Relaxed structures from a DFT study of interstitial H in amorphous In-Ga-Zn oxide (In:Ga:Zn = 1:1:4)

They can include metastable forms and reference structures, such as a clean host or a free molecule. Learned potentials proposed many of the starting structures, and made any amorphous part.

A periodic cell (Ga12In12O84Zn48), relaxed in r2SCAN:
156
Lattice="12.4251 0 0 0 12.4251 0 0 0 12.4251" pbc="T T T"
Zn 4.187 4.505 0.204
Zn 5.639 1.726 0.27
Zn 5.917 9.22 0.281
O 4.123 0.497 0.368
Zn 10.894 3.374 0.499
O 10.005 10.176 0.643
O 2.309 10.791 0.675
Zn 7.652 4.176 0.83
Ga 1.258 12.388 0.848
O 5.765 3.665 0.897
O 11.118 5.295 0.937
Ga 10.658 8.483 0.868
O 1.195 3.571 1.045
O 3.024 5.918 1.028
In 0.832 5.668 1.063
O 4.276 8.481 1.115
O 11.834 12.242 1.062
O 0.042 8.401 1.182
O 8.971 0.252 1.389
Zn 7.576 7.176 1.367
O 7.154 9.176 1.711
Zn 8.493 10.593 1.694
O 9.476 7.441 1.77
O 10.726 2.473 2.132
Ga 10.626 0.678 2.189
O 6.096 1.259 2.232
Zn 3.378 9.959 2.237
Zn 4.212 0.605 2.348
O 1.682 0.878 2.328
Ga 1.929 2.725 2.443
O 8.418 4.667 2.589
Zn 10.215 5.827 2.587
In 4.083 6.907 2.595
Zn 5.54 3.111 2.774
O 6.247 6.752 2.844
Zn 7.646 0.512 3.001
O 3.695 2.476 2.958
O 0.528 6.41 3.011
Zn 9.426 3.24 3.377
In 0.638 8.48 3.378
O 2.824 8.488 3.406
O 3.796 11.475 3.413
Zn 6.612 8.637 3.513
O 8.338 11.19 3.467
O 0.742 10.587 3.563
O 10.924 0.323 3.95
O 1.424 3.526 4.013
Zn 7.276 5.421 3.993
O 11.037 8.889 3.988
Zn 1.888 12.054 3.973
O 3.432 5.692 4.106
O 8.208 1.875 4.298
O 5.993 3.914 4.441
Zn 1.512 5.445 4.363
O 9.869 6.124 4.437
In 11.364 10.857 4.639
Zn 3.138 2.425 4.897
Zn 0.078 2.481 4.883
O 10.728 3.252 4.865
Ga 9.849 7.874 4.955
O 8.103 8.608 4.967
O 5.451 9.041 4.972
Ga 8.088 10.532 5.122
O 1.663 1.099 5.196
Zn 9.853 1.398 5.193
Zn 4.776 11.68 5.151
Zn 6.587 2.199 5.365
In 3.423 8.718 5.448
O 4.821 1.295 5.531
Zn 10.998 5.049 5.592
In 4.709 5.15 5.624
O 6.7 11.649 5.621
O 1.303 8.59 5.817
O 0.456 5.661 6.049
O 6.853 5.922 5.961
O 9.674 10.666 6.078
O 3.281 10.742 6.26
O 12.389 11.559 6.399
O 3.432 3.692 6.536
O 4.302 7.064 6.469
In 6.387 7.907 6.607
O 10.501 7.812 6.713
Zn 0.101 7.478 6.806
Zn 1.35 10.277 6.794
O 0.261 2.804 6.881
O 10.251 1.201 7.004
Zn 7.925 4.759 7.078
In 0.979 0.88 7.207
Zn 4.21 1.85 7.248
O 7.25 2.895 7.155
O 9.808 4.876 7.229
Zn 10.742 11.83 7.431
In 1.526 4.435 7.549
Zn 6.871 11.466 7.471
Zn 9.264 9.156 7.638
Zn 10.976 3.268 7.715
O 7.274 9.52 7.666
Zn 8.651 1.775 7.918
Zn 3.701 11.32 8.137
O 2.837 0.73 8.155
Zn 4.002 7.165 8.415
O 12.101 4.881 8.627
In 10.441 6.393 8.592
O 4.044 9.156 8.601
O 7.977 0.138 8.709
O 5.936 7.269 8.732
O 1.109 10.317 8.746
O 2.494 6.062 8.783
O 12.181 7.709 8.829
O 10.277 10.527 8.817
O 5.495 11.47 8.827
Zn 6.351 3.241 8.939
O 12.354 0.444 9.039
O 5.049 1.984 9.022
O 8.94 7.745 9.071
O 9.854 2.617 9.231
O 1.872 3.349 9.331
O 7.42 4.655 9.424
Zn 11.848 9.522 9.389
In 5.979 9.45 9.562
Zn 2.599 9.474 9.746
Zn 3.219 2.043 9.754
Ga 9.042 11.541 9.785
Zn 6.176 0.457 9.862
Zn 1.15 6.985 9.926
Zn 11.209 1.551 10.114
Ga 1.046 11.861 10.11
Zn 2.869 4.787 10.302
O 2.855 11.405 10.271
Zn 8.947 3.85 10.404
Ga 12.058 4.557 10.418
O 10.315 5.294 10.475
In 6.499 6.22 10.494
O 8.013 10.287 10.545
Ga 8.67 8.566 10.697
O 10.007 0.13 11.043
O 4.49 5.893 11.105
O 2.098 8.26 11.139
O 12.332 10.574 11.141
O 6.867 8.165 11.207
O 6.892 1.337 11.313
O 11.939 2.94 11.288
O 0.943 5.561 11.294
O 5.085 10.286 11.413
O 3.366 3.164 11.462
O 10.197 7.986 11.538
O 1.253 0.687 11.583
Zn 1.478 2.642 11.763
Ga 3.752 11.426 11.871
Zn 9.77 6.122 12.14
Zn 3.534 7.337 12.086
Ga 10.966 11.384 12.133
Zn 8.571 1.247 12.212
O 8.99 3.158 12.223
O 7.775 5.896 12.281
Zn 1.075 9.391 12.355
